Relaxed structures: La2SnN2S2

Hydrostatic pressure was applied to La2SnN2S2. The atoms and the lattice relaxed at each pressure.

La2SnN2S2 (P-6m2), unstable to distortion according to a learned potential, relaxed in PBEsol (VASP):
{"group": "P-6m2", "cell": {"a": 3.678, "c": 11.978}, "sites": [["La", "2h", "1/3", "2/3", 0.1294], ["N", "1a", 0, 0, 0], ["N", "1f", "2/3", "1/3", 0.5], ["S", "2g", 0, 0, 0.2796], ["Sn", "1b", 0, 0, 0.5]]}

La2SnN2S2 (P-6m2), unstable to distortion according to a learned potential, relaxed in revPBE+D3(BJ) (SIESTA):
{"group": "P-6m2", "cell": {"a": 3.708, "c": 12.051}, "sites": [["La", "2h", "1/3", "2/3", 0.1311], ["N", "1a", 0, 0, 0], ["N", "1f", "2/3", "1/3", 0.5], ["S", "2g", 0, 0, 0.2801], ["Sn", "1b", 0, 0, 0.5]]}

La2SnN2S2 (P-6m2), at 1 GPa, relaxed in r2SCAN (VASP):
{"group": "P-6m2", "cell": {"a": 3.692, "c": 12.04}, "sites": [["La", "2h", "1/3", "2/3", 0.1307], ["N", "1a", 0, 0, 0], ["N", "1f", "2/3", "1/3", 0.5], ["S", "2g", 0, 0, 0.2808], ["Sn", "1b", 0, 0, 0.5]]}

La2SnN2S2 (P-6m2), at 1 GPa, relaxed in PBE (Quantum ESPRESSO):
{"group": "P-6m2", "cell": {"a": 3.717, "c": 12.091}, "sites": [["La", "2h", "1/3", "2/3", 0.1303], ["N", "1a", 0, 0, 0], ["N", "1f", "2/3", "1/3", 0.5], ["S", "2g", 0, 0, 0.279], ["Sn", "1b", 0, 0, 0.5]]}

La2SnN2S2 (P-6m2), at 1 GPa, relaxed in PBEsol (VASP):
{"group": "P-6m2", "cell": {"a": 3.664, "c": 11.942}, "sites": [["La", "2h", "1/3", "2/3", 0.1293], ["N", "1a", 0, 0, 0], ["N", "1f", "2/3", "1/3", 0.5], ["S", "2g", 0, 0, 0.28], ["Sn", "1b", 0, 0, 0.5]]}

La2SnN2S2 (P-6m2), at 1 GPa, relaxed in revPBE+D3(BJ) (SIESTA):
{"group": "P-6m2", "cell": {"a": 3.693, "c": 12.011}, "sites": [["La", "2h", "1/3", "2/3", 0.131], ["N", "1a", 0, 0, 0], ["N", "1f", "2/3", "1/3", 0.5], ["S", "2g", 0, 0, 0.2805], ["Sn", "1b", 0, 0, 0.5]]}

La2SnN2S2 (P-6m2), at 2 GPa, relaxed in r2SCAN (VASP):
{"group": "P-6m2", "cell": {"a": 3.679, "c": 12.005}, "sites": [["La", "2h", "1/3", "2/3", 0.1306], ["N", "1a", 0, 0, 0], ["N", "1f", "2/3", "1/3", 0.5], ["S", "2g", 0, 0, 0.2812], ["Sn", "1b", 0, 0, 0.5]]}

La2SnN2S2 (P-6m2), at 2 GPa, relaxed in PBE (Quantum ESPRESSO):
{"group": "P-6m2", "cell": {"a": 3.702, "c": 12.051}, "sites": [["La", "2h", "1/3", "2/3", 0.1302], ["N", "1a", 0, 0, 0], ["N", "1f", "2/3", "1/3", 0.5], ["S", "2g", 0, 0, 0.2795], ["Sn", "1b", 0, 0, 0.5]]}

La2SnN2S2 (P-6m2), at 2 GPa, relaxed in PBEsol (VASP):
{"group": "P-6m2", "cell": {"a": 3.65, "c": 11.908}, "sites": [["La", "2h", "1/3", "2/3", 0.1292], ["N", "1a", 0, 0, 0], ["N", "1f", "2/3", "1/3", 0.5], ["S", "2g", 0, 0, 0.2803], ["Sn", "1b", 0, 0, 0.5]]}

La2SnN2S2 (P-6m2), at 2 GPa, relaxed in revPBE+D3(BJ) (SIESTA):
{"group": "P-6m2", "cell": {"a": 3.678, "c": 11.978}, "sites": [["La", "2h", "1/3", "2/3", 0.131], ["N", "1a", 0, 0, 0], ["N", "1f", "2/3", "1/3", 0.5], ["S", "2g", 0, 0, 0.2809], ["Sn", "1b", 0, 0, 0.5]]}

La2SnN2S2 (P-6m2), at 3 GPa, relaxed in r2SCAN (VASP):
{"group": "P-6m2", "cell": {"a": 3.666, "c": 11.973}, "sites": [["La", "2h", "1/3", "2/3", 0.1306], ["N", "1a", 0, 0, 0], ["N", "1f", "2/3", "1/3", 0.5], ["S", "2g", 0, 0, 0.2815], ["Sn", "1b", 0, 0, 0.5]]}

La2SnN2S2 (P-6m2), at 3 GPa, relaxed in PBE (Quantum ESPRESSO):
{"group": "P-6m2", "cell": {"a": 3.687, "c": 12.014}, "sites": [["La", "2h", "1/3", "2/3", 0.1301], ["N", "1a", 0, 0, 0], ["N", "1f", "2/3", "1/3", 0.5], ["S", "2g", 0, 0, 0.2799], ["Sn", "1b", 0, 0, 0.5]]}

La2SnN2S2 (P-6m2), at 3 GPa, relaxed in PBEsol (VASP):
{"group": "P-6m2", "cell": {"a": 3.637, "c": 11.876}, "sites": [["La", "2h", "1/3", "2/3", 0.1291], ["N", "1a", 0, 0, 0], ["N", "1f", "2/3", "1/3", 0.5], ["S", "2g", 0, 0, 0.2807], ["Sn", "1b", 0, 0, 0.5]]}

La2SnN2S2 (P-6m2), at 3 GPa, relaxed in revPBE+D3(BJ) (SIESTA):
{"group": "P-6m2", "cell": {"a": 3.664, "c": 11.947}, "sites": [["La", "2h", "1/3", "2/3", 0.1309], ["N", "1a", 0, 0, 0], ["N", "1f", "2/3", "1/3", 0.5], ["S", "2g", 0, 0, 0.2812], ["Sn", "1b", 0, 0, 0.5]]}
